Relaxed point defects in InY3O6 (Ia-3)

Each is one defect in a periodic cell, named by the atoms that it adds and removes. Nearby atoms may have rearranged, and its site needn't be the most stable one. Unless it was free, the lattice is the bulk crystal's, which may come from another functional.

One O vacancy (In8O47Y24, charge +1, atomic moments summing to 0.5 μB), loosely relaxed in r2SCAN:
79
Lattice="0 0 -10.5074 0 10.5074 0 10.5074 0 0" pbc="T T T"
Y 10.505 7.879 -10.155
Y 5.258 2.631 -10.147
O 3.652 1.253 -9.269
O 6.879 3.98 -9.328
O 1.616 6.521 -9.342
O 4.099 8.857 -9.26
O 8.891 9.239 -9.337
O 9.347 1.623 -9.235
O 1.177 3.624 -9.224
O 6.422 6.884 -9.245
O 6.525 1.159 -8.883
O 3.984 4.107 -8.911
O 9.234 6.423 -8.88
O 1.287 9.338 -8.881
Y 4.945 10.404 -7.973
In 7.887 2.62 -7.886
In 2.613 2.663 -7.878
Y 0.348 5.26 -7.878
Y 5.6 5.264 -7.889
In 2.616 7.877 -7.891
In 7.894 7.869 -7.884
Y 10.157 10.504 -7.886
O 9.217 4.083 -6.878
O 3.976 6.462 -6.886
O 6.544 9.32 -6.893
O 1.312 1.159 -6.85
O 6.37 3.579 -6.53
O 1.173 6.895 -6.526
O 9.345 8.882 -6.525
O 8.896 1.268 -6.427
O 1.59 4.003 -6.4
O 6.871 6.512 -6.423
O 3.674 9.326 -6.444
Y 10.499 2.63 -5.596
Y 5.265 7.885 -5.606
Y 7.883 4.898 -5.261
Y 2.624 5.623 -5.254
Y 7.892 10.15 -5.258
Y 2.568 0.297 -5.216
Y 10.49 7.865 -4.895
Y 5.312 2.671 -4.829
O 6.9 1.279 -4.074
O 3.637 3.978 -4.095
O 8.873 6.513 -4.093
O 1.619 9.23 -4.085
O 1.16 1.611 -3.966
O 9.325 3.623 -3.979
O 4.082 6.89 -3.986
O 6.432 8.885 -3.988
O 4.002 1.159 -3.75
O 6.513 4.075 -3.63
O 1.27 6.425 -3.627
O 9.238 9.334 -3.628
In 2.617 2.633 -2.642
In 7.9 2.62 -2.607
Y 4.881 5.264 -2.622
Y 10.148 5.252 -2.627
In 2.621 7.872 -2.619
In 7.885 7.878 -2.629
Y 0.34 10.5 -2.606
Y 5.62 10.501 -2.636
O 9.247 1.167 -1.611
O 1.267 4.082 -1.632
O 6.525 6.412 -1.64
O 3.979 9.35 -1.641
O 6.421 1.627 -1.275
O 4.079 3.609 -1.285
O 9.337 6.878 -1.274
O 1.175 8.885 -1.268
O 1.65 1.274 -1.167
O 8.885 3.978 -1.164
O 3.626 6.524 -1.177
O 6.882 9.239 -1.178
Y 0.008 2.629 -0.352
Y 5.267 7.869 -0.387
Y 7.89 0.354 -0.003
Y 2.619 4.902 -0.012
Y 7.881 5.608 0
Y 2.624 10.151 -0.008

One Y vacancy (In8O48Y23, charge -3), loosely relaxed in r2SCAN:
79
Lattice="0 0 -10.5074 0 10.5074 0 10.5074 0 0" pbc="T T T"
Y 2.627 4.891 -10.503
Y 2.609 10.138 -10.481
Y 7.942 0.368 -10.401
Y 5.268 2.62 -10.148
Y 10.485 7.977 -10.058
O 8.694 9.086 -9.473
O 3.629 1.28 -9.354
O 9.145 1.919 -9.372
O 1.185 3.631 -9.252
O 6.833 4.013 -9.349
O 1.636 6.483 -9.339
O 4.161 8.887 -9.257
O 6.409 6.852 -9.247
O 1.393 9.252 -8.954
O 6.474 1.166 -8.877
O 3.97 4.069 -8.872
O 9.254 6.373 -8.9
Y 4.883 0 -7.885
In 2.611 2.601 -7.877
In 7.886 2.617 -7.865
Y 0.377 5.253 -7.884
Y 5.601 5.254 -7.884
In 2.611 7.907 -7.89
In 7.886 7.891 -7.903
O 9.254 4.135 -6.866
O 3.97 6.439 -6.895
O 6.474 9.341 -6.894
O 1.392 1.255 -6.813
O 4.161 1.619 -6.512
O 6.41 3.656 -6.522
O 1.185 6.875 -6.517
O 1.636 4.025 -6.428
O 6.832 6.496 -6.418
O 9.145 8.589 -6.395
O 3.629 9.228 -6.416
O 8.694 1.423 -6.295
Y 10.484 2.532 -5.71
Y 5.267 7.889 -5.619
Y 7.939 10.142 -5.369
Y 2.61 0.369 -5.287
Y 7.903 4.891 -5.263
Y 2.628 5.617 -5.265
Y 5.288 2.61 -4.889
Y 10.495 7.889 -4.92
O 6.868 1.251 -4.055
O 3.645 3.985 -4.09
O 8.882 6.508 -4.06
O 1.642 9.236 -4.084
O 1.154 1.629 -3.977
O 9.362 3.622 -3.988
O 4.098 6.877 -3.981
O 6.445 8.878 -4.003
O 3.983 1.181 -3.616
O 6.539 4.083 -3.622
O 1.287 6.416 -3.626
O 9.255 9.361 -3.633
Y 0.368 0 -2.63
Y 5.644 0 -2.63
In 2.621 2.622 -2.637
In 7.912 2.599 -2.639
Y 4.908 5.254 -2.631
Y 10.151 5.254 -2.63
In 2.621 7.885 -2.624
In 7.914 7.911 -2.621
O 9.255 1.149 -1.632
O 1.287 4.093 -1.637
O 6.54 6.425 -1.642
O 3.983 9.327 -1.643
O 6.445 1.631 -1.259
O 4.097 3.63 -1.28
O 9.363 6.886 -1.272
O 1.154 8.879 -1.284
O 1.641 1.272 -1.176
O 8.883 4.002 -1.201
O 3.645 6.522 -1.171
O 6.869 9.258 -1.205
Y 5.287 7.898 -0.374
Y 10.494 2.619 -0.341
Y 7.902 5.618 0.001

One Y vacancy (In8O48Y23, charge -2, atomic moments summing to 0.9 μB), loosely relaxed in r2SCAN:
79
Lattice="0 0 -10.5074 0 10.5074 0 10.5074 0 0" pbc="T T T"
Y 7.937 0.382 -10.398
Y 5.271 2.628 -10.162
Y 10.445 7.964 -10.069
O 3.618 1.286 -9.36
O 9.158 1.924 -9.362
O 6.828 4.015 -9.358
O 8.716 9.107 -9.448
O 1.191 3.661 -9.257
O 1.637 6.543 -9.335
O 6.416 6.869 -9.237
O 4.109 8.884 -9.246
O 6.462 1.169 -8.88
O 3.973 4.092 -8.893
O 9.253 6.368 -8.905
O 1.382 9.276 -8.871
Y 4.882 0 -7.884
In 2.638 2.638 -7.92
In 7.886 2.615 -7.879
Y 0.365 5.254 -7.884
Y 5.613 5.255 -7.884
In 7.889 7.897 -7.893
In 2.639 7.869 -7.848
O 1.375 1.233 -6.898
O 9.253 4.138 -6.862
O 3.974 6.417 -6.872
O 6.463 9.339 -6.891
O 4.107 1.621 -6.522
O 6.416 3.639 -6.533
O 1.192 6.847 -6.512
O 1.636 3.964 -6.431
O 6.829 6.494 -6.411
O 9.159 8.586 -6.405
O 3.62 9.222 -6.408
O 8.711 1.403 -6.318
Y 10.445 2.546 -5.697
Y 5.272 7.879 -5.606
Y 7.936 10.122 -5.369
Y 2.631 0.343 -5.26
Y 7.895 4.897 -5.259
Y 2.626 5.591 -5.245
Y 5.29 2.603 -4.899
Y 10.495 7.873 -4.916
O 6.883 1.251 -4.068
O 3.652 3.97 -4.092
O 8.88 6.504 -4.053
O 1.649 9.231 -4.071
O 1.159 1.614 -4.018
O 9.362 3.615 -3.993
O 4.088 6.869 -3.977
O 6.448 8.875 -3.999
O 3.986 1.165 -3.626
O 6.536 4.076 -3.629
O 1.29 6.415 -3.619
O 9.261 9.354 -3.635
Y 0.364 0 -2.63
Y 5.659 0.001 -2.631
In 2.62 2.622 -2.648
In 7.912 2.6 -2.638
Y 4.916 5.254 -2.631
Y 10.152 5.254 -2.63
In 2.621 7.884 -2.614
In 7.912 7.909 -2.622
O 9.26 1.153 -1.627
O 1.291 4.093 -1.645
O 6.536 6.432 -1.636
O 3.987 9.344 -1.633
O 6.448 1.635 -1.264
O 4.087 3.638 -1.284
O 9.363 6.893 -1.266
O 1.647 1.276 -1.189
O 8.88 4.004 -1.207
O 3.65 6.538 -1.171
O 1.159 8.893 -1.245
O 6.882 9.257 -1.195
Y 5.291 7.906 -0.363
Y 10.494 2.634 -0.345
Y 2.626 4.916 -0.015
Y 7.895 5.612 -0.001
Y 2.632 10.164 -0.002

One In vacancy (In7O48Y24, charge -3), relaxed in r2SCAN:
79
Lattice="0 0 -10.5074 0 10.5074 0 10.5074 0 0" pbc="T T T"
Y 7.891 0.375 -10.49
Y 2.587 4.897 -10.483
Y 7.923 5.608 -10.489
Y 5.232 2.667 -10.152
Y 0.02 7.887 -10.132
O 3.915 1.088 -9.598
O 0.912 3.912 -9.419
O 8.87 9.223 -9.353
O 6.979 3.986 -9.32
O 1.647 6.584 -9.317
O 9.379 1.6 -9.25
O 4.168 4.344 -9.167
O 6.46 6.891 -9.249
O 4.069 8.784 -9.241
O 6.586 1.19 -8.865
O 9.244 6.451 -8.858
O 1.26 9.372 -8.907
Y 4.901 0.023 -7.923
In 7.884 2.626 -7.882
Y 5.618 5.252 -7.905
In 2.63 7.879 -7.881
In 7.884 7.88 -7.881
Y 10.151 10.506 -7.857
Y 0.36 5.228 -7.838
O 9.181 4.061 -6.897
O 4.001 6.387 -6.855
O 6.524 9.308 -6.903
O 1.092 0.907 -6.594
O 6.389 3.652 -6.511
O 1.192 6.975 -6.52
O 9.307 8.868 -6.513
O 8.788 1.265 -6.442
O 6.897 6.536 -6.408
O 3.614 9.175 -6.445
O 4.347 1.341 -6.343
O 1.345 4.164 -6.162
Y 0.028 2.584 -5.609
Y 5.241 7.873 -5.629
Y 2.673 0.354 -5.278
Y 7.876 4.877 -5.272
Y 2.608 5.613 -5.254
Y 7.845 10.151 -5.272
Y 5.255 2.602 -4.894
Y 0.022 7.917 -4.899
O 6.895 1.259 -4.051
O 3.656 3.996 -4.118
O 8.886 6.532 -4.1
O 1.651 9.239 -4.056
O 9.312 3.604 -3.987
O 4.103 6.893 -3.97
O 6.41 8.883 -3.975
O 1.194 1.642 -3.923
O 6.54 4.098 -3.615
O 1.263 6.456 -3.616
O 9.231 9.353 -3.629
O 3.99 1.187 -3.531
Y 10.156 5.234 -2.666
Y 0.378 0.015 -2.62
Y 5.612 0.018 -2.588
In 2.63 2.626 -2.626
In 7.884 2.625 -2.627
Y 4.882 5.236 -2.634
In 2.631 7.88 -2.627
In 7.884 7.88 -2.626
O 1.27 4.065 -1.723
O 9.228 1.154 -1.64
O 6.536 6.406 -1.625
O 3.997 9.304 -1.638
O 6.455 1.648 -1.267
O 4.066 3.61 -1.33
O 9.358 6.876 -1.279
O 1.158 8.866 -1.284
O 8.873 3.992 -1.204
O 3.61 6.52 -1.198
O 6.882 9.228 -1.153
O 1.605 1.255 -1.135
Y 0.005 2.649 -0.36
Y 5.24 7.843 -0.355
Y 2.654 10.146 0.001

One interstitial O atom (In8O49Y24, charge -2), loosely relaxed in r2SCAN:
81
Lattice="0 0 -10.5074 0 10.5074 0 10.5074 0 0" pbc="T T T"
Y 7.898 5.619 -10.485
Y 2.466 10.144 -10.456
Y 5.249 2.583 -10.16
Y 10.456 8.042 -10.146
O 6.815 4.004 -9.355
O 1.601 6.5 -9.364
O 3.592 1.249 -9.33
O 1.178 3.59 -9.257
O 9.211 1.837 -9.198
O 6.388 6.864 -9.223
O 4.063 8.869 -9.229
O 8.669 9.197 -9.206
O 6.503 1.14 -8.908
O 3.967 4.074 -8.883
O 9.231 6.443 -8.869
O 1.309 9.208 -8.668
Y 10.146 0.05 -8.041
In 2.617 2.615 -7.89
In 7.824 2.65 -7.873
Y 0.348 5.246 -7.921
Y 5.584 5.255 -7.897
In 2.634 7.82 -7.855
Y 4.889 10.485 -7.897
In 7.856 7.873 -7.821
O 1.252 1.175 -6.915
O 9.225 4.119 -6.864
O 3.976 6.41 -6.856
O 6.503 9.355 -6.813
O 4.078 1.621 -6.541
O 6.412 3.648 -6.532
O 1.151 6.812 -6.501
O 9.368 8.908 -6.5
O 8.873 1.277 -6.443
O 1.625 3.964 -6.43
O 6.859 6.531 -6.409
O 3.642 9.222 -6.388
Y 10.488 2.61 -5.619
Y 5.251 7.898 -5.582
Y 2.588 0.345 -5.258
Y 7.9 4.923 -5.256
Y 2.61 5.582 -5.249
Y 7.922 10.16 -5.247
Y 5.258 2.606 -4.924
Y 0.023 7.894 -4.886
O 6.867 1.282 -4.118
O 3.651 3.973 -4.096
O 8.885 6.541 -4.076
O 1.637 9.229 -4.063
O 1.143 1.598 -4.005
O 9.359 3.693 -4.005
O 4.098 6.856 -3.974
O 6.432 8.884 -3.965
O 4.007 1.149 -3.692
O 6.533 4.094 -3.65
O 1.285 6.386 -3.641
O 9.257 9.329 -3.591
In 2.653 2.631 -2.684
In 7.876 2.684 -2.652
Y 5.621 0.02 -2.609
Y 4.925 5.248 -2.608
Y 10.162 5.259 -2.585
In 2.686 7.854 -2.632
In 7.891 7.889 -2.616
Y 0.363 10.454 -2.463
O 9.202 1.299 -1.84
O 1.279 4.062 -1.636
O 6.543 6.429 -1.623
O 4.007 9.364 -1.598
O 1.84 1.307 -1.297
O 6.448 1.636 -1.277
O 4.122 3.64 -1.283
O 1.301 8.666 -1.308
O 3.695 6.5 -1.15
O 9.331 6.915 -1.25
O 6.918 9.255 -1.176
O 8.91 4.005 -1.14
Y 0.052 2.465 -0.362
Y 5.261 7.921 -0.346
Y 8.047 0.359 -0.052
Y 2.612 4.886 -0.02
O 10.504 10.502 -0.002

One interstitial O atom (In8O49Y24, charge -1, atomic moments summing to 0.9 μB), relaxed in r2SCAN:
81
Lattice="0 0 -10.5074 0 10.5074 0 10.5074 0 0" pbc="T T T"
Y 7.896 5.625 -10.493
Y 2.525 10.106 -10.446
Y 5.247 2.595 -10.154
Y 0.002 7.968 -10.154
O 6.826 4.009 -9.356
O 1.61 6.495 -9.359
O 3.593 1.246 -9.335
O 1.173 3.594 -9.25
O 8.806 9.248 -9.274
O 9.217 1.805 -9.186
O 6.424 6.899 -9.223
O 4.074 8.86 -9.225
O 6.504 1.144 -8.912
O 3.972 4.079 -8.884
O 9.241 6.459 -8.871
O 1.311 9.219 -8.687
Y 10.161 0.057 -7.957
In 2.626 2.62 -7.886
In 7.827 2.653 -7.867
Y 0.352 5.243 -7.907
Y 5.598 5.266 -7.9
Y 4.895 10.486 -7.893
In 2.64 7.826 -7.845
In 7.887 7.885 -7.845
O 1.265 1.181 -6.893
O 9.228 4.114 -6.864
O 3.985 6.41 -6.859
O 6.529 9.342 -6.854
O 4.084 1.616 -6.536
O 6.407 3.648 -6.532
O 1.158 6.819 -6.506
O 9.361 8.907 -6.519
O 8.883 1.279 -6.422
O 1.628 3.967 -6.429
O 6.877 6.534 -6.423
O 3.656 9.225 -6.388
Y 10.495 2.625 -5.606
Y 5.263 7.888 -5.59
Y 2.606 0.344 -5.258
Y 7.891 4.921 -5.257
Y 2.619 5.583 -5.248
Y 7.905 10.161 -5.247
Y 5.245 2.616 -4.915
Y 0.016 7.88 -4.899
O 6.853 1.279 -4.118
O 3.632 3.97 -4.082
O 8.882 6.537 -4.077
O 1.627 9.226 -4.084
O 1.149 1.597 -3.986
O 9.352 3.686 -4
O 4.103 6.856 -3.974
O 6.426 8.888 -3.97
O 3.982 1.162 -3.651
O 6.525 4.094 -3.647
O 1.283 6.391 -3.641
O 9.245 9.323 -3.613
In 2.623 2.618 -2.659
In 7.87 2.679 -2.66
Y 5.615 0.018 -2.613
Y 4.911 5.238 -2.606
Y 10.159 5.262 -2.599
In 2.684 7.852 -2.64
In 7.884 7.884 -2.62
Y 0.349 10.447 -2.549
O 9.2 1.288 -1.819
O 1.269 4.046 -1.635
O 6.538 6.425 -1.622
O 4.006 9.36 -1.594
O 6.436 1.644 -1.281
O 4.086 3.606 -1.283
O 9.337 6.911 -1.256
O 1.294 8.7 -1.32
O 1.702 1.256 -1.229
O 6.918 9.259 -1.171
O 8.9 4.01 -1.147
O 3.684 6.495 -1.149
Y 0.001 2.538 -0.352
Y 5.264 7.909 -0.353
Y 7.986 0.398 -0.061
Y 2.614 4.88 -0.012
O 10.5 10.5 0

One interstitial Y atom (In8O48Y25, charge +3), loosely relaxed in r2SCAN:
81
Lattice="0 0 -10.5074 0 10.5074 0 10.5074 0 0" pbc="T T T"
Y 5.291 2.629 -10.181
Y 10.492 7.89 -10.169
O 3.582 1.265 -9.323
O 9.563 1.534 -9.28
O 6.927 3.96 -9.348
O 1.616 6.557 -9.344
O 6.429 6.871 -9.256
O 4.081 8.842 -9.28
O 8.825 9.197 -9.299
O 1.203 3.573 -9.229
Y 1.411 1.4 -9.104
O 1.231 9.555 -8.972
O 6.564 1.162 -8.897
O 4.036 4.143 -8.909
O 9.244 6.423 -8.889
In 7.866 2.616 -7.865
Y 0.331 5.287 -7.875
Y 5.676 5.284 -7.887
In 7.827 7.824 -7.875
In 2.646 7.863 -7.89
Y 4.914 10.468 -7.902
Y 9.929 10.287 -7.736
In 3.051 3.058 -7.46
O 1.268 1.186 -6.931
O 9.24 4.045 -6.904
O 3.98 6.381 -6.896
O 6.506 9.325 -6.887
O 4.141 1.605 -6.482
O 6.386 3.611 -6.532
O 1.163 6.922 -6.547
O 3.608 9.237 -6.462
O 8.848 1.227 -6.431
O 1.602 4.03 -6.362
O 6.866 6.514 -6.417
O 9.229 8.753 -6.446
Y 10.47 2.606 -5.596
Y 5.245 7.868 -5.614
Y 7.872 4.893 -5.266
Y 2.635 0.328 -5.221
Y 2.625 5.672 -5.222
Y 7.827 10.109 -5.203
Y 10.498 7.87 -4.869
Y 5.287 2.62 -4.838
O 6.873 1.251 -4.083
O 3.616 3.976 -4.125
O 8.862 6.523 -4.1
O 1.622 9.24 -4.085
O 9.327 3.621 -4.004
O 4.095 6.86 -3.994
O 6.412 8.857 -3.983
O 1.167 1.612 -3.948
O 3.965 1.159 -3.585
O 6.516 4.089 -3.648
O 1.256 6.423 -3.637
O 9.24 9.339 -3.603
In 7.826 2.632 -2.685
Y 10.114 5.304 -2.683
In 2.637 7.821 -2.685
In 2.621 2.642 -2.645
Y 4.898 5.24 -2.639
In 7.874 7.869 -2.638
Y 0.342 10.485 -2.617
Y 5.642 10.493 -2.636
O 4.065 9.223 -1.755
O 9.203 1.208 -1.688
O 1.23 4.075 -1.66
O 6.529 6.407 -1.651
O 6.428 1.617 -1.268
O 4.049 3.602 -1.271
O 8.758 4.059 -1.282
O 9.345 6.903 -1.271
O 1.213 8.818 -1.311
O 3.626 6.502 -1.182
O 6.909 9.235 -1.168
O 1.537 1.224 -0.95
Y 10.291 2.768 -0.581
Y 5.309 7.824 -0.399
Y 2.776 9.923 -0.221
Y 7.895 0.336 -0.021
Y 2.611 4.91 -0.041
Y 7.876 5.638 -0.014

One interstitial Y atom (In8O48Y25, charge +2, atomic moments summing to 0.8 μB), loosely relaxed in r2SCAN:
81
Lattice="0 0 -10.5074 0 10.5074 0 10.5074 0 0" pbc="T T T"
Y 5.277 2.626 -10.201
Y 10.49 7.903 -10.174
O 3.684 1.163 -9.449
O 6.942 3.958 -9.355
O 1.062 3.68 -9.345
O 1.605 6.577 -9.348
O 6.447 6.887 -9.28
O 4.076 8.798 -9.279
O 8.832 9.194 -9.326
O 9.608 1.545 -9.249
O 4.057 4.193 -9.04
O 1.262 9.606 -8.963
O 6.582 1.159 -8.908
Y 1.621 1.617 -8.888
O 9.234 6.428 -8.895
In 7.868 2.607 -7.88
Y 0.311 5.272 -7.881
Y 5.693 5.3 -7.936
In 7.844 7.832 -7.886
In 2.633 7.861 -7.9
Y 4.931 10.444 -7.925
Y 9.958 10.328 -7.774
In 3.381 3.376 -7.131
O 9.201 4.04 -6.906
O 3.963 6.337 -6.902
O 6.509 9.298 -6.898
O 1.166 1.057 -6.825
O 4.198 1.467 -6.455
O 6.342 3.604 -6.55
O 1.156 6.936 -6.55
O 9.235 8.767 -6.466
O 3.605 9.196 -6.467
O 8.802 1.227 -6.435
O 6.865 6.506 -6.436
O 1.472 4.052 -6.314
Y 10.448 2.582 -5.58
Y 5.236 7.851 -5.627
Y 7.855 4.88 -5.275
Y 2.632 0.306 -5.234
Y 2.577 5.688 -5.207
Y 7.822 10.099 -5.226
Y 10.484 7.879 -4.878
Y 5.305 2.571 -4.818
O 3.609 3.958 -4.169
O 6.891 1.227 -4.064
O 8.847 6.515 -4.112
O 1.617 9.229 -4.08
O 9.301 3.609 -4.003
O 4.077 6.858 -4.002
O 6.401 8.84 -3.992
O 1.163 1.6 -3.93
O 3.963 1.152 -3.569
O 6.51 4.072 -3.647
O 1.233 6.442 -3.622
O 9.233 9.339 -3.609
In 7.835 2.621 -2.667
Y 4.885 5.232 -2.655
Y 10.104 5.281 -2.689
In 2.626 7.838 -2.676
In 2.611 2.628 -2.645
In 7.871 7.865 -2.641
Y 0.338 10.483 -2.604
Y 5.634 10.478 -2.628
O 9.199 1.181 -1.681
O 1.231 4.071 -1.708
O 6.52 6.396 -1.666
O 4.046 9.23 -1.741
O 6.432 1.612 -1.278
O 4.043 3.6 -1.31
O 8.771 4.041 -1.276
O 9.345 6.897 -1.278
O 1.187 8.825 -1.314
O 3.614 6.503 -1.209
O 6.902 9.227 -1.168
O 1.548 1.256 -0.9
Y 10.331 2.732 -0.553
Y 5.285 7.819 -0.408
Y 2.738 9.952 -0.181
Y 2.586 4.927 -0.062
Y 7.907 0.333 -0.024
Y 7.884 5.629 -0.029

One interstitial In atom (In9O48Y24, charge +3), loosely relaxed in r2SCAN:
81
Lattice="0 0 -10.5074 0 10.5074 0 10.5074 0 0" pbc="T T T"
Y 5.283 2.627 -10.175
Y 10.49 7.897 -10.17
O 3.528 1.267 -9.31
O 9.606 1.519 -9.277
O 6.922 3.955 -9.346
O 1.616 6.557 -9.343
O 6.426 6.867 -9.25
O 4.077 8.843 -9.269
O 8.83 9.2 -9.297
O 1.212 3.52 -9.231
In 1.381 1.372 -9.132
O 1.235 9.599 -8.988
O 6.564 1.164 -8.895
O 4.028 4.133 -8.904
O 9.249 6.423 -8.888
In 7.857 2.623 -7.851
Y 0.337 5.279 -7.878
Y 5.662 5.278 -7.88
In 7.83 7.829 -7.873
In 2.661 7.852 -7.884
Y 4.907 10.47 -7.893
Y 9.945 10.308 -7.739
In 2.976 2.979 -7.534
O 1.273 1.199 -6.985
O 9.242 4.051 -6.903
O 3.985 6.392 -6.891
O 6.504 9.332 -6.883
O 1.165 6.917 -6.552
O 4.134 1.605 -6.487
O 6.397 3.616 -6.527
O 3.608 9.238 -6.456
O 8.849 1.238 -6.433
O 1.606 4.023 -6.372
O 6.867 6.516 -6.416
O 9.236 8.762 -6.448
Y 10.474 2.614 -5.603
Y 5.25 7.87 -5.608
Y 7.873 4.899 -5.261
Y 2.633 0.333 -5.228
Y 2.632 5.658 -5.229
Y 7.834 10.114 -5.205
Y 10.504 7.873 -4.872
Y 5.28 2.627 -4.85
O 6.87 1.257 -4.086
O 3.619 3.98 -4.114
O 8.867 6.528 -4.094
O 1.624 9.243 -4.085
O 9.335 3.624 -4.007
O 4.096 6.86 -3.992
O 6.418 8.862 -3.98
O 1.167 1.612 -3.948
O 3.959 1.161 -3.588
O 6.518 4.09 -3.647
O 1.262 6.421 -3.641
O 9.245 9.343 -3.6
In 7.832 2.634 -2.682
In 2.626 2.655 -2.652
Y 10.118 5.302 -2.678
In 2.64 7.825 -2.68
Y 4.903 5.244 -2.638
In 7.877 7.872 -2.635
Y 0.341 10.483 -2.611
Y 5.64 10.499 -2.634
O 9.206 1.21 -1.681
O 1.241 4.074 -1.66
O 4.064 9.23 -1.747
O 6.532 6.413 -1.645
O 6.428 1.619 -1.263
O 4.055 3.603 -1.268
O 8.766 4.058 -1.275
O 9.348 6.906 -1.266
O 1.215 8.824 -1.308
O 3.63 6.499 -1.176
O 6.912 9.24 -1.164
O 1.525 1.231 -0.908
Y 10.312 2.766 -0.566
Y 5.308 7.83 -0.394
Y 2.774 9.938 -0.201
Y 7.9 0.335 -0.023
Y 2.62 4.904 -0.037
Y 7.877 5.635 -0.008

One interstitial In atom (In9O48Y24, charge +1), loosely relaxed in r2SCAN:
81
Lattice="0 0 -10.5074 0 10.5074 0 10.5074 0 0" pbc="T T T"
Y 5.303 2.623 -10.224
Y 10.498 7.92 -10.162
O 3.922 1.03 -9.666
O 0.846 3.917 -9.475
O 9.601 1.544 -9.253
O 6.951 3.977 -9.335
O 1.63 6.629 -9.324
O 6.438 6.862 -9.265
O 4.081 8.758 -9.256
O 8.827 9.195 -9.328
In 1.543 1.537 -8.967
O 4.03 4.168 -8.959
O 1.258 9.598 -8.961
O 6.633 1.184 -8.882
O 9.222 6.463 -8.875
Y 4.934 10.469 -7.961
In 7.882 2.633 -7.867
Y 0.288 5.299 -7.884
Y 5.665 5.281 -7.899
In 7.828 7.843 -7.885
In 2.644 7.877 -7.873
Y 9.96 10.349 -7.752
In 3.044 3.037 -7.471
O 9.225 4.047 -6.877
O 3.983 6.359 -6.873
O 6.506 9.314 -6.9
O 1.036 0.841 -6.592
O 4.173 1.548 -6.483
O 6.362 3.632 -6.529
O 1.176 6.946 -6.53
O 9.219 8.761 -6.463
O 3.634 9.221 -6.46
O 8.763 1.25 -6.429
O 6.866 6.512 -6.425
O 1.554 4.024 -6.343
Y 10.474 2.548 -5.579
Y 5.245 7.86 -5.619
Y 7.864 4.886 -5.268
Y 2.627 0.284 -5.208
Y 2.612 5.658 -5.226
Y 7.823 10.112 -5.217
Y 10.502 7.904 -4.881
Y 5.286 2.606 -4.847
O 6.867 1.242 -4.073
O 3.637 3.976 -4.149
O 8.861 6.53 -4.108
O 9.318 3.608 -4.005
O 4.085 6.861 -3.995
O 6.404 8.857 -3.976
O 1.634 9.217 -4.045
O 1.187 1.625 -3.88
O 3.981 1.17 -3.561
O 6.516 4.081 -3.646
O 1.247 6.433 -3.647
O 9.237 9.351 -3.605
In 7.848 2.622 -2.683
Y 10.118 5.29 -2.689
In 2.625 7.824 -2.664
In 2.637 2.638 -2.628
Y 4.89 5.239 -2.648
In 7.88 7.875 -2.631
Y 0.349 10.494 -2.587
Y 5.63 10.498 -2.602
O 9.201 1.179 -1.684
O 1.254 4.077 -1.749
O 6.535 6.399 -1.651
O 4.047 9.213 -1.745
O 6.469 1.631 -1.289
O 4.051 3.631 -1.286
O 8.767 4.043 -1.292
O 9.357 6.901 -1.274
O 1.184 8.822 -1.312
O 3.612 6.501 -1.193
O 6.906 9.233 -1.155
O 1.552 1.254 -0.914
Y 10.356 2.754 -0.549
Y 5.295 7.818 -0.394
Y 2.758 9.958 -0.157
Y 7.925 0.343 -0.012
Y 2.552 4.928 -0.038
Y 7.909 5.627 -0.009

One interstitial In atom (In9O48Y24, charge +2, atomic moments summing to 0.8 μB), loosely relaxed in r2SCAN:
81
Lattice="0 0 -10.5074 0 10.5074 0 10.5074 0 0" pbc="T T T"
Y 5.285 2.624 -10.198
Y 10.492 7.905 -10.17
O 3.693 1.155 -9.478
O 1.033 3.689 -9.351
O 9.609 1.537 -9.252
O 6.935 3.962 -9.346
O 1.615 6.582 -9.34
O 6.438 6.873 -9.264
O 4.08 8.803 -9.267
O 8.835 9.196 -9.323
In 1.535 1.532 -8.974
O 4.041 4.168 -8.956
O 1.259 9.605 -8.97
O 6.587 1.166 -8.897
O 9.236 6.434 -8.887
In 7.869 2.621 -7.866
Y 0.313 5.28 -7.882
Y 5.676 5.288 -7.901
In 7.839 7.838 -7.882
In 2.645 7.865 -7.886
Y 4.92 10.462 -7.923
Y 9.962 10.334 -7.762
In 3.085 3.081 -7.426
O 9.225 4.048 -6.892
O 3.977 6.362 -6.887
O 6.507 9.315 -6.895
O 1.16 1.029 -6.818
O 4.173 1.55 -6.47
O 6.366 3.619 -6.535
O 1.166 6.93 -6.546
O 9.235 8.769 -6.461
O 3.619 9.221 -6.459
O 8.808 1.24 -6.431
O 6.869 6.513 -6.424
O 1.555 4.037 -6.339
Y 10.466 2.584 -5.59
Y 5.246 7.861 -5.617
Y 7.865 4.89 -5.266
Y 2.63 0.309 -5.227
Y 2.611 5.671 -5.219
Y 7.829 10.11 -5.218
Y 10.496 7.883 -4.879
Y 5.293 2.605 -4.836
O 6.878 1.243 -4.073
O 3.624 3.972 -4.146
O 8.86 6.524 -4.103
O 1.624 9.231 -4.074
O 9.319 3.612 -4.004
O 4.088 6.863 -3.994
O 6.41 8.854 -3.983
O 1.171 1.61 -3.925
O 3.967 1.161 -3.576
O 6.517 4.083 -3.643
O 1.248 6.433 -3.635
O 9.238 9.343 -3.605
In 7.841 2.625 -2.672
Y 10.115 5.288 -2.682
In 2.63 7.834 -2.671
In 2.626 2.639 -2.641
Y 4.894 5.241 -2.645
In 7.875 7.87 -2.636
Y 0.342 10.486 -2.603
Y 5.633 10.491 -2.623
O 9.202 1.184 -1.678
O 1.244 4.076 -1.704
O 6.528 6.404 -1.653
O 4.049 9.23 -1.739
O 6.438 1.619 -1.276
O 4.052 3.615 -1.285
O 8.774 4.045 -1.276
O 9.35 6.901 -1.272
O 1.19 8.828 -1.311
O 3.617 6.502 -1.192
O 6.906 9.234 -1.162
O 1.543 1.255 -0.904
Y 10.34 2.745 -0.55
Y 5.293 7.825 -0.398
Y 2.75 9.957 -0.173
Y 7.909 0.337 -0.02
Y 2.588 4.916 -0.045
Y 7.888 5.628 -0.016
